Relaxed surfaces of Y4Al2O (I4/mmm)

Miller indices refer to the conventional cell with roughly a = 4.6 Å, c = 16.2 Å. A slab's termination, or an adsorbate's site, needn't be the most stable one. Unless it was free, the lattice is the bulk crystal's, which may come from another functional.

A (213) slab (12 Al, 6 O and 24 Y atoms), relaxed in r2SCAN+rVV10 with the first 14 atoms held:
42
Lattice="8.6326 0 0 1.2112 10.1534 0 0 0 25.9951" pbc="T T F"
Al 8.229 1.078 11.469
O 6.21 4.408 11.645
Y 6.816 9.485 11.645
Al 4.192 7.738 11.821
Y 2.483 0.734 12.584
Y 5.605 2.421 12.6
Y 8.726 4.108 12.616
Al 8.229 7.257 13.379
O 4.999 0.433 13.555
Y 5.605 5.51 13.555
Al 2.981 3.764 13.731
Y 7.515 0.133 14.526
Y 2.483 6.912 14.493
Y 5.605 8.599 14.51
Y 8.058 7.072 7.936
O 7.966 2.075 8.291
Al 5.082 6.079 8.353
Al 2.488 6.526 8.493
Y 7.007 0.222 8.722
Y 4.272 8.947 9.068
Y 1.28 2.247 9.187
Y 6.757 3.461 9.492
O 7.877 8.338 9.747
Al 0.78 5.149 9.817
Al 4.275 1.518 9.874
Y 6.784 6.459 10.725
Y 3.69 4.724 10.803
Y 1.234 8.117 10.913
Al 6.951 3.305 15.194
Y 4.39 1.556 15.447
O 4.942 6.601 15.539
Al 3.045 10.013 15.709
Y 1.175 2.993 15.95
Y 7.53 6.25 16.284
Y 4.349 4.489 16.693
Al 6.864 9.422 17.232
Al 1.752 5.856 17.41
Y 4.384 7.704 17.499
Y 1.13 8.797 17.699
O 4.677 2.561 17.825
Y 6.759 2.018 17.858
Y 3.116 1.154 18.328

A (001) slab (4 Al, 2 O and 8 Y atoms), relaxed in r2SCAN+rVV10:
14
Lattice="4.5729 0 0 0 4.5729 0 0 0 28.7314" pbc="T T F"
Y 0 0 7.749
Al 2.286 2.286 8.104
O 0 0 10.164
Y 2.286 0 10.307
Y 0 2.286 10.307
Al 2.286 2.286 12.506
Y 0 0 13.126
Y 2.286 2.286 15.605
Al 0 0 16.225
Y 2.286 0 18.424
Y 0 2.286 18.424
O 2.286 2.286 18.568
Al 0 0 20.627
Y 2.286 2.286 20.982

A (114) slab (10 Al, 5 O and 20 Y atoms), relaxed in r2SCAN+rVV10:
35
Lattice="6.4671 0 0 3.2335 10.2903 0 0 0 27.8758" pbc="T T F"
Y 0.945 1.768 8.077
O 6.344 0.388 9.187
Y 4.576 4.029 9.184
Y 6.387 6.699 9.769
Al 1.444 4.147 9.868
Y 7.757 9.656 9.878
Al 3.109 6.594 10.035
Y 4.546 9.381 10.229
Al 2.898 1.878 10.399
Y 6.123 1.947 11.221
O 6.374 8.483 11.426
Al 6.408 4.716 12.317
Y 3.193 4.23 12.374
Y 8.046 7.368 12.636
Y 4.823 7.293 12.736
Al 3.153 9.891 12.921
Y 3.151 0.138 13.022
O 3.148 6.226 13.938
Y 6.384 2.023 14.854
Al 3.153 2.561 14.955
Y 4.823 5.159 15.14
Y 8.046 5.083 15.24
Y 3.193 8.222 15.502
Al 6.408 7.736 15.559
O 6.374 3.969 16.45
Y 2.89 0.215 16.655
Al 6.131 0.284 17.477
Y 4.546 3.071 17.647
Al 3.109 5.858 17.841
Y 1.29 2.796 17.998
Al 7.911 8.305 18.007
Y 6.387 5.753 18.106
O 3.111 1.774 18.689
Y 4.576 8.423 18.692
Y 4.178 0.393 19.799

A (101) slab (16 Al, 8 O and 32 Y atoms), relaxed in r2SCAN+rVV10:
56
Lattice="4.5729 0 0 0 16.6487 0 0 0 32.8881" pbc="T T F"
Y 2.286 0.164 7.603
O 0 0.489 7.813
Y 0 2.506 8.955
Y 2.286 11.179 9.224
Al 2.286 14.095 9.229
Al 0 5.506 9.458
Y 2.286 7.593 9.655
Y 0 15.916 9.81
Al 0 9.701 10.426
Al 2.286 1.378 10.576
Y 2.286 4.458 11.392
Y 0 12.728 11.484
Y 0 7.035 11.972
O 2.286 7.114 11.974
O 0 15.339 12.05
Y 2.286 15.302 12.054
Y 2.286 9.592 12.706
Y 0 1.295 12.802
Al 0 4.336 13.677
Al 2.286 12.61 13.687
Y 2.286 6.453 14.206
Y 0 14.735 14.274
Al 2.286 0.179 14.846
Al 0 8.546 14.79
Y 2.286 3.205 15.687
Y 0 11.504 15.749
Y 0 5.847 16.421
O 2.286 5.857 16.419
O 0 14.092 16.469
Y 2.286 14.102 16.467
Y 2.286 8.445 17.14
Y 0 0.095 17.201
Al 0 3.122 18.042
Al 2.286 11.403 18.098
Y 2.286 5.214 18.615
Y 0 13.496 18.682
Al 0 7.339 19.201
Al 2.286 15.612 19.211
Y 2.286 2.006 20.086
Y 0 10.356 20.182
Y 0 4.647 20.834
O 2.286 4.61 20.838
O 0 12.835 20.914
Y 2.286 12.914 20.916
Y 2.286 7.221 21.404
Y 0 15.49 21.496
Al 0 1.922 22.312
Al 2.286 10.248 22.463
Y 2.286 4.033 23.078
Y 0 12.356 23.233
Al 2.286 14.443 23.43
Al 0 5.854 23.659
Y 0 8.77 23.664
Y 2.286 0.795 23.934
O 2.286 2.811 25.075
Y 0 3.136 25.285

A (112) slab (16 Al, 8 O and 32 Y atoms), relaxed in r2SCAN+rVV10:
56
Lattice="6.4671 0 0 0 17.2653 0 0 0 27.2925" pbc="T T F"
O 0 0.501 8.097
Al 3.234 10.589 8.565
Al 3.234 2.027 8.716
Y 0 2.473 8.863
Y 1.652 8.035 9.012
Y 4.816 8.035 9.012
Y 0 11.198 9.005
Y 1.616 16.695 8.994
Y 4.851 16.695 8.994
Y 3.234 4.771 9.84
Y 3.234 13.382 9.839
Al 0 14.08 9.844
Al 0 5.502 9.856
O 3.234 15.968 10.524
O 3.234 7.517 10.624
Al 0 9.392 11.424
Al 0 0.765 11.54
Y 3.234 9.879 11.62
Y 3.234 1.259 11.668
Y 1.614 6.837 12.13
Y 4.853 6.837 12.13
Y 1.613 15.439 12.1
Y 4.854 15.439 12.1
Y 0 3.69 12.61
Y 0 12.334 12.647
Al 3.234 4.221 12.911
Al 3.234 12.804 12.885
O 0 14.782 13.612
O 0 6.271 13.681
Al 3.234 8.249 14.408
Al 3.234 16.832 14.381
Y 0 8.72 14.646
Y 0 0.098 14.683
Y 1.613 5.615 15.193
Y 4.854 5.615 15.193
Y 1.614 14.216 15.163
Y 4.853 14.216 15.163
Y 3.234 2.529 15.624
Y 3.234 11.174 15.673
Al 0 3.023 15.753
Al 0 11.661 15.869
O 3.234 13.536 16.669
O 3.234 5.085 16.769
Al 0 6.973 17.449
Al 0 15.551 17.437
Y 3.234 7.671 17.454
Y 3.234 16.282 17.452
Y 1.616 4.359 18.299
Y 4.851 4.359 18.299
Y 0 9.855 18.287
Y 1.652 13.018 18.28
Y 4.816 13.018 18.28
Y 0 1.315 18.429
Al 3.234 1.761 18.577
Al 3.234 10.464 18.727
O 0 3.286 19.196

A (312) slab (16 Al, 8 O and 32 Y atoms), relaxed in r2SCAN+rVV10 with the first 21 atoms held:
56
Lattice="8.6326 0 0 3.7879 13.6251 0 0 0 26.5889" pbc="T T F"
O 7.421 1.104 11.437
Al 7.017 8.634 11.824
Y 1.305 1.999 11.919
Y 5.605 5.83 12.148
Y 11.815 12.642 12.148
Y 9.904 9.661 12.377
Al 4.192 3.025 12.473
O 3.788 10.556 12.86
Al 8.229 4.461 13.247
Y 6.304 11.45 13.342
Y 6.816 1.656 13.571
Y 4.393 8.469 13.571
Y 2.483 5.487 13.8
Al 9.191 12.477 13.896
O 4.999 6.382 14.283
Al 0.807 0.287 14.67
Y 7.515 7.277 14.765
Y 5.605 4.295 14.994
Y 3.182 11.108 14.994
Y 3.694 1.314 15.223
Al 10.402 8.303 15.319
Y 4.526 11.074 7.802
Y 6.977 4.71 7.919
O 4.054 9.025 8.246
Y 2.63 1.151 8.252
Al 5.393 2.178 8.376
Y 10.636 8.479 8.708
Al 9.433 3.406 9.139
Y 5.558 7.577 9.056
Y 7.972 0.577 9.15
Y 3.687 4.453 9.629
Al 10.538 11.435 9.587
Y 7.65 10.639 9.659
O 6.379 5.444 9.94
Al 5.718 12.82 10.4
Y 6.833 3.215 10.739
Y 8.655 6.125 10.686
Y 4.386 9.964 10.734
Y 4.925 0.278 11.046
Al 3.005 7.143 11.133
O 6.298 2.17 15.855
Y 8.724 3.047 16.039
Al 5.718 9.746 16.108
Y 8.691 10.757 16.382
Al 3.026 4.069 16.602
Y 4.52 6.9 16.649
Y 6.772 0.024 16.672
O 10.738 11.443 17.049
Y 5.66 12.626 17.106
Al 7.18 5.448 17.268
Y 10.027 6.442 17.672
Al 2.328 1.935 17.912
Y 5.569 2.896 17.927
Y 3.047 9.653 17.941
Al 4.28 0.182 18.287
O 3.147 7.548 18.256

A (213) slab (24 Al, 12 O and 48 Y atoms), relaxed in r2SCAN+rVV10:
84
Lattice="10.2253 0 0 -2.0451 17.1437 0 0 0 26.7578" pbc="T T F"
Y -0.187 16.743 7.656
Y 2.241 13.907 8.21
Y 5.159 0.06 8.463
Al 6.077 6.141 8.502
Al 5.112 14.892 8.488
Y 3.389 5.007 8.625
Y 3.941 8.442 8.599
Al 3.036 2.135 8.822
O -1.934 16.756 8.84
O 9.146 8.099 8.942
Al 2.394 11.062 8.959
Y 7.191 8.852 9.301
Y 8.269 0.367 9.367
Y 9.244 6.111 9.682
Y 6.25 3.357 9.768
Y 5.156 12.21 9.755
Y 8.136 14.698 9.906
Y 0.162 9.326 10.191
O 6.175 0.714 10.445
Al 1.053 15.583 10.362
Al 2.084 6.875 10.476
O 5.14 9.042 10.454
Y 0.984 0.798 10.613
Al 8.191 11.656 10.607
Al 9.192 3.116 10.823
Y 5.198 6.786 11.443
Y 4.114 15.436 11.416
Y 4.102 1.137 11.478
Y 3.13 9.655 11.488
Y 1.086 12.557 11.455
Y 1.968 3.992 11.672
Al 8.212 7.636 12.212
Y 6.183 9.998 12.294
O 1.066 10.071 12.315
Al 7.149 16.235 12.333
Y 7.208 1.431 12.41
O 2.049 1.487 12.514
Al 5.085 3.863 12.624
Al 4.102 12.448 12.671
Y -1.005 10.383 13.196
Y 7.154 13.227 13.338
Y 8.242 4.704 13.396
Y 0.961 7.527 13.362
Y 0.004 16.148 13.42
Y -0.017 1.848 13.562
Al 4.118 8.368 14.134
Al 3.056 16.927 14.087
O 7.154 10.744 14.244
Y 1.995 10.8 14.348
O 8.137 2.16 14.443
Al 0.008 13.14 14.425
Y 3.02 2.233 14.464
Al 0.991 4.595 14.546
Y 7.235 8.239 15.086
Y 6.073 2.577 15.27
Y 4.004 5.446 15.314
Y 5.101 11.094 15.28
Y 3.043 13.939 15.342
Y 6.072 16.818 15.303
Al 0.011 9.115 15.935
Y 8.219 11.433 16.145
Al 1.011 0.576 16.15
O 4.062 3.189 16.304
Al 7.119 5.356 16.282
O 3.028 11.518 16.312
Al 6.105 13.792 16.396
Y 9.041 2.905 16.567
Y -0.978 14.677 16.852
Y 4.047 0.021 17.003
Y 2.953 8.874 16.99
Y -0.041 6.12 17.076
Y 0.934 11.865 17.391
Y 2.012 3.379 17.457
Al 6.809 1.169 17.799
O 0.056 4.132 17.816
Al 6.167 10.097 17.936
O -1.134 12.619 17.918
Y 5.814 7.224 18.133
Y 5.262 3.79 18.159
Al 3.126 6.09 18.255
Y 4.044 12.171 18.295
Al 2.045 14.483 18.27
Y 4.917 15.468 18.548
Y 7.345 12.632 19.102

A (103) slab (16 Al, 8 O and 32 Y atoms), relaxed in r2SCAN+rVV10:
56
Lattice="4.5729 0 0 0 21.0825 0 0 0 29.1892" pbc="T T F"
Y 2.286 0.754 7.715
Al 2.286 18.392 7.914
O 0 0.768 8.039
Al 0 6.527 8.357
Y 2.286 8.608 9.201
Y 0 16.405 9.225
Y 0 19.849 9.193
Y 2.286 5.044 9.781
Y 0 2.063 9.932
Y 2.286 12.26 10.118
Al 0 10.409 10.635
Al 2.286 0.242 10.927
O 0 18.22 10.919
Y 2.286 18.244 10.932
Al 2.286 15.102 11.064
Y 0 7.372 11.172
O 2.286 7.456 11.23
Al 0 4.378 11.9
Y 0 16.661 12.618
Y 2.286 9.528 12.742
Y 0 12.901 12.725
Y 0 20.211 12.839
Y 2.286 2.545 13.12
Y 2.286 6.098 13.122
Al 2.286 18.283 14.103
Y 2.286 15.055 14.229
O 0 15.072 14.262
Al 0 7.796 14.414
Al 2.286 11.925 14.775
O 2.286 4.649 14.927
Y 0 4.666 14.96
Al 0 1.438 15.086
Y 0 13.623 16.067
Y 0 17.176 16.069
Y 0 10.193 16.447
Y 2.286 20.592 16.35
Y 2.286 6.82 16.464
Y 2.286 3.06 16.571
Al 2.286 15.343 17.29
O 0 12.265 17.959
Y 2.286 12.349 18.017
Al 0 4.619 18.125
Y 0 1.477 18.257
O 2.286 1.501 18.27
Al 0 19.479 18.263
Al 2.286 9.312 18.554
Y 0 7.461 19.072
Y 2.286 17.658 19.257
Y 0 14.677 19.408
Y 2.286 3.316 19.964
Y 0 11.113 19.988
Y 2.286 20.955 19.997
Al 2.286 13.194 20.832
O 2.286 18.953 21.15
Al 0 1.329 21.275
Y 0 18.967 21.474

A (112) slab (8 Al, 4 O and 16 Y atoms), relaxed in r2SCAN+rVV10 with the first 11 atoms held:
28
Lattice="6.4671 0 0 0 8.6326 0 0 0 26.4772" pbc="T T F"
Al 0 0.807 11.463
Y 3.234 1.305 11.665
Y 1.617 6.816 12.147
Y 4.85 6.816 12.147
Y 0 3.694 12.63
Al 3.234 4.192 12.831
O 0 6.21 13.646
Al 3.234 8.229 14.462
Y 0 0.094 14.663
Y 1.617 5.605 15.145
Y 4.85 5.605 15.145
O 0 0.488 8.073
Al 3.234 2.04 8.71
Y 0 2.479 8.787
Y 1.616 8.073 9.014
Y 4.851 8.073 9.014
Y 3.234 4.831 9.806
Al 0 5.458 9.888
O 3.234 7.368 10.561
Y 3.234 2.555 15.641
Al 0 3.04 15.852
O 3.234 4.888 16.64
Al 0 6.927 17.441
Y 3.234 7.693 17.483
Y 0 1.225 18.255
Y 1.652 4.386 18.258
Y 4.815 4.386 18.258
Al 3.234 1.836 18.704

A (316) slab (18 Al, 9 O and 36 Y atoms), relaxed in r2SCAN+rVV10 with the first 21 atoms held:
63
Lattice="10.7864 0 0 -3.0315 12.2057 0 0 0 26.3406" pbc="T T F"
Al 3.554 9.735 11.464
O 5.94 1.366 11.698
Y 0.075 3.379 11.72
Y -2.014 11.559 11.676
Al 5.294 5.203 11.932
Y 8.363 5.823 12.334
Y 1.454 11.926 12.334
Al 0.646 6.443 12.735
Y 5.865 8.267 12.948
Y 7.953 0.087 12.991
O 0 10.28 12.97
Al 2.386 1.911 13.204
Y 5.455 2.531 13.605
Y -1.454 8.634 13.605
Al 8.524 3.15 14.007
Y 2.957 4.975 14.219
O 7.878 6.987 14.241
Y 2.014 9 14.263
Al 7.232 10.824 14.475
Y 6.424 5.341 14.877
Y -0.485 11.444 14.877
Y -1.291 9.589 8.325
Al 6.043 3.334 8.364
Y 9.208 3.539 8.445
Y 2.466 9.226 8.416
O 4.052 10.656 8.418
Al 4.043 5.125 8.617
Y 1.214 1.286 8.747
O 0.396 8.349 8.728
Al 1.603 4.228 9.099
Y 6.846 6.052 9.357
Al 0.457 11.744 9.416
Y 6.414 0.255 9.522
Y -0.388 6.419 9.549
Y 5.835 10.204 9.529
Al 9.451 0.952 10.249
O 8.871 4.748 10.335
Y 3.912 2.688 10.55
Al 8.17 8.513 10.741
Y 3.019 6.732 10.966
Y 7.374 3.036 11.062
Y 0.527 9.115 11.077
Al 2.558 12.084 15.26
Y 0.068 1.584 15.44
O 4.921 3.733 15.525
Y -0.948 5.649 15.52
Al 4.348 7.46 15.788
Y 3.451 2.072 16.069
Y 7.418 8.145 16.165
Al -0.346 8.865 16.531
Y 5.009 10.65 16.553
Y 7.03 2.38 16.704
O 2.084 0.379 16.885
Al 1.436 4.171 16.91
Y 1.924 7.162 17.511
Y 4.444 4.779 17.567
Al 7.343 5.539 17.747
Y -2.504 10.947 17.661
O 6.532 9.451 17.817
Y 1.061 11.333 17.791
Al 9.386 0.987 18.02
Y 1.514 1.722 18.646
Y 5.389 7.901 18.738

A (101) slab (8 Al, 4 O and 16 Y atoms), relaxed in r2SCAN+rVV10 with the first 14 atoms held:
28
Lattice="4.5729 0 0 -2.2865 8.3243 0 0 0 32.1428" pbc="T T F"
Y 0 7.068 12.047
O 2.286 7.068 12.047
Y 0 1.353 12.792
Al 0 4.347 13.648
Y 2.286 6.44 14.246
Al 2.286 0.209 14.843
Y 2.286 3.203 15.699
Y 0 5.812 16.444
O 2.286 5.812 16.444
Y 0 0.097 17.189
Al 0 3.091 18.045
Y 2.286 5.184 18.643
Al 0 7.277 19.24
Y 2.286 1.947 20.096
Y 2.286 0.31 7.619
O 0 0.618 7.827
Y 0 2.629 9.005
Al 0 5.749 9.247
Y 2.286 7.647 9.781
Al 2.286 1.46 10.583
Y 2.286 4.521 11.378
Y 0 4.525 20.847
O 2.286 4.457 20.869
Y 2.286 7.143 21.463
Al 0 1.871 22.409
Y 2.286 3.945 23.175
Al 0 5.945 23.437
Y 2.286 0.478 23.748
